Relaxed structures: Pnma PdSi(011) on P-6m2 WC(10-10)

2 cells of PdSi(011) on 10 of WC(10-10), with [100] along [0001]; the film is strained by +3.3% and +1.2% in the plane and −2.0% along its normal. The learned potential PET-MAD placed the film on the substrate, for up to three pairs of terminations. DFT then relaxed up to 6 Å on each side of the interface, with the rest of the substrate held and the rest of the film rigid, and the same atoms of each slab alone.

The strained slab of Pnma PdSi(011) alone (32 Pd and 32 Si atoms), relaxed in r2SCAN+rVV10:
64
Lattice="5.6658 0 0 0 14.5245 0 0 0 24" pbc="T T F"
Si 2.621 2.357 6.932
Si 1.788 5.987 6.934
Si 2.622 9.619 6.934
Si 1.789 13.251 6.933
Pd 0.803 0.911 7.696
Pd 3.606 4.542 7.695
Pd 0.803 8.172 7.695
Pd 3.606 11.804 7.695
Pd 3.562 0.163 7.925
Pd 0.848 3.795 7.925
Pd 3.562 7.425 7.923
Pd 0.848 11.056 7.924
Si 4.624 2.337 8.418
Si 5.45 5.968 8.419
Si 4.624 9.599 8.419
Si 5.451 13.23 8.419
Si 1.816 0.124 9.711
Si 2.594 3.754 9.71
Si 1.817 7.387 9.711
Si 2.593 11.017 9.71
Pd 0.764 2.283 10.41
Pd 3.645 5.914 10.409
Pd 0.764 9.545 10.409
Pd 3.645 13.176 10.409
Pd 3.607 1.656 10.682
Pd 0.802 5.287 10.681
Pd 3.607 8.919 10.683
Pd 0.802 12.549 10.682
Si 5.421 0.167 11.428
Si 4.653 3.798 11.43
Si 5.421 7.429 11.428
Si 4.653 11.06 11.43
Si 1.776 1.784 12.575
Si 2.633 5.413 12.573
Si 1.776 9.046 12.575
Si 2.633 12.675 12.573
Pd 3.622 0.321 13.314
Pd 0.787 3.95 13.314
Pd 3.622 7.583 13.314
Pd 0.787 11.212 13.314
Pd 3.595 3.274 13.58
Pd 0.816 6.904 13.575
Pd 3.595 10.537 13.58
Pd 0.816 14.167 13.575
Si 5.452 1.823 14.291
Si 4.624 5.457 14.294
Si 5.452 9.086 14.291
Si 4.624 12.719 14.294
Si 1.817 3.297 15.545
Si 2.596 6.923 15.543
Si 1.817 10.559 15.545
Si 2.596 14.185 15.543
Pd 3.694 1.819 16.064
Pd 0.717 5.449 16.06
Pd 3.694 9.082 16.064
Pd 0.717 12.712 16.06
Pd 0.777 1.097 16.34
Pd 3.638 4.726 16.346
Pd 0.777 8.359 16.34
Pd 3.638 11.989 16.346
Si 5.479 3.284 17.027
Si 4.604 6.918 17.02
Si 5.479 10.547 17.027
Si 4.604 14.18 17.02
